Relaxed structures: Fddd TiGe2(010) on P63/mmc Ru(10-11)

3 cells of TiGe2(010) on 5 of Ru(10-11), with [10-1] along [2-1-1-3]; the film is strained by +3.9% and −3.9% in the plane and −0.2% along its normal. The learned potential PET-MAD placed the film on the substrate, for up to three pairs of terminations. DFT then relaxed up to 6 Å on each side of the interface, with the rest of the substrate held and the rest of the film rigid, and the same atoms of each slab alone.

The interface (36 Ge, 60 Ru and 18 Ti atoms), relaxed in r2SCAN+rVV10:
114
Lattice="1.3496 4.8653 0 -12.1462 4.8653 0 0 0 38.4" pbc="T T F"
Ru -10.798 4.692 7.337
Ru -8.099 4.692 7.337
Ru -5.4 4.692 7.337
Ru -2.7 4.692 7.337
Ru -0.001 4.692 7.337
Ru -4.049 2.472 7.621
Ru -1.35 2.472 7.621
Ru -10.797 7.337 7.621
Ru -8.098 7.337 7.621
Ru -5.398 7.337 7.621
Ru -0.002 0.918 9.293
Ru -9.449 5.783 9.293
Ru -6.75 5.783 9.293
Ru -4.051 5.783 9.293
Ru -1.352 5.783 9.293
Ru -8.098 3.544 9.597
Ru -5.399 3.544 9.597
Ru -2.7 3.544 9.597
Ru 0 3.544 9.597
Ru -9.448 8.409 9.597
Ru -4.049 2.057 11.347
Ru -1.35 2.057 11.347
Ru -10.797 6.922 11.347
Ru -8.098 6.922 11.347
Ru -5.399 6.922 11.347
Ru -9.448 4.677 11.683
Ru -6.748 4.677 11.683
Ru -4.049 4.677 11.683
Ru -1.35 4.677 11.683
Ru -10.797 9.542 11.683
Ru -5.394 3.184 13.381
Ru -2.696 3.176 13.377
Ru 0.003 3.174 13.38
Ru -9.443 8.05 13.383
Ru -6.747 8.056 13.394
Ru -1.35 0.927 13.711
Ru -10.797 5.801 13.715
Ru -8.094 5.818 13.715
Ru -5.396 5.807 13.712
Ru -2.696 5.79 13.713
Ru -6.744 4.349 15.422
Ru -4.053 4.327 15.422
Ru -9.428 4.353 15.402
Ru -10.783 9.189 15.442
Ru -1.357 4.299 15.456
Ru -2.705 2.061 15.753
Ru 0.03 2.088 15.78
Ru -4.072 6.91 15.77
Ru -9.429 6.971 15.819
Ru -6.753 6.961 15.816
Ru -1.325 0.554 17.367
Ru -10.814 5.42 17.448
Ru -8.062 5.421 17.494
Ru -5.416 5.394 17.494
Ru -2.679 5.403 17.489
Ru -4.021 3.169 17.703
Ru -1.38 3.083 17.832
Ru -6.772 3.195 17.752
Ru -8.115 8.088 17.793
Ru -10.828 8.063 17.901
Ge -4.114 6.672 19.225
Ge -9.435 6.457 19.3
Ge -1 4.932 19.441
Ti 0.174 0.897 19.669
Ti -6.919 7.029 19.772
Ti -3.431 4.115 19.886
Ge -7.3 4.509 19.875
Ge -11.068 8.192 20.556
Ge -1.428 2.528 21.001
Ge -3.844 1.75 21.055
Ge -9.936 4.054 21.086
Ge -5.311 5.503 21.338
Ti -5.86 3.104 22.049
Ti -0.851 4.888 22.049
Ti -9.452 6.487 21.993
Ge -11.881 5.657 22.663
Ge -7.012 7.259 22.658
Ge -3.329 4.037 22.796
Ge -7.645 4.833 23.39
Ge -11.214 8.082 23.407
Ge -2.685 6.452 23.55
Ti -1.532 2.403 24.063
Ti -5.168 5.624 24.085
Ti -8.751 8.896 24.056
Ge -5.838 3.207 24.914
Ge -0.889 4.829 24.914
Ge -9.436 6.451 24.914
Ge -3.365 4.015 25.532
Ge -11.912 5.636 25.532
Ge -6.963 7.258 25.532
Ti -7.64 4.829 26.341
Ti -2.691 6.451 26.341
Ti -11.238 8.073 26.341
Ge -1.568 2.388 27.058
Ge -5.167 5.631 27.058
Ge -8.766 8.875 27.058
Ge -5.839 3.189 27.674
Ge -0.89 4.81 27.674
Ge -9.438 6.432 27.674
Ti -3.357 4.028 28.323
Ti -11.904 5.65 28.323
Ti -6.956 7.271 28.323
Ge -7.643 4.85 29.31
Ge -2.694 6.471 29.31
Ge -11.241 8.093 29.31
Ge -1.547 2.317 29.829
Ge -5.146 5.561 29.829
Ge -8.745 8.804 29.829
Ti -5.953 3.14 30.447
Ti -1.004 4.762 30.447
Ti -9.552 6.384 30.447
Ge 0.142 0.51 31.122
Ge -3.457 3.753 31.122
Ge -7.056 6.997 31.122

The strained slab of Fddd TiGe2(010) alone (36 Ge and 18 Ti atoms), relaxed in r2SCAN+rVV10:
54
Lattice="1.3496 4.8653 0 -12.1462 4.8653 0 0 0 25.6" pbc="T T F"
Ge -5.862 3.111 6.82
Ge -0.913 4.733 6.82
Ge -9.461 6.354 6.82
Ti 0.195 0.754 7.524
Ti -3.404 3.997 7.523
Ti -7.002 7.241 7.524
Ge -7.613 4.801 8.107
Ge -2.665 6.423 8.107
Ge -11.213 8.045 8.107
Ge -1.558 2.411 8.627
Ge -5.157 5.654 8.627
Ge -8.756 8.898 8.626
Ti -5.835 3.211 9.659
Ti -0.886 4.833 9.659
Ti -9.433 6.454 9.659
Ge -3.363 4.018 10.303
Ge -11.91 5.64 10.303
Ge -6.962 7.262 10.303
Ge -7.631 4.832 10.96
Ge -2.683 6.453 10.96
Ge -11.23 8.075 10.96
Ti -1.554 2.406 11.623
Ti -5.153 5.649 11.623
Ti -8.751 8.892 11.623
Ge -5.828 3.22 12.494
Ge -0.88 4.841 12.494
Ge -9.427 6.463 12.494
Ge -3.355 4.027 13.112
Ge -11.902 5.649 13.112
Ge -6.954 7.27 13.112
Ti -7.63 4.841 13.921
Ti -2.682 6.463 13.921
Ti -11.229 8.085 13.921
Ge -1.559 2.4 14.638
Ge -5.158 5.643 14.638
Ge -8.757 8.887 14.638
Ge -5.829 3.201 15.254
Ge -0.881 4.823 15.254
Ge -9.428 6.444 15.254
Ti -3.347 4.04 15.903
Ti -11.895 5.662 15.903
Ti -6.946 7.284 15.903
Ge -4.034 1.618 16.89
Ge -7.633 4.862 16.89
Ge -11.232 8.105 16.89
Ge -1.538 2.329 17.409
Ge -5.137 5.573 17.409
Ge -8.736 8.816 17.409
Ti -5.943 3.152 18.027
Ti -0.995 4.774 18.027
Ti -9.542 6.396 18.027
Ge -3.448 3.765 18.702
Ge -11.995 5.387 18.702
Ge -7.046 7.009 18.702
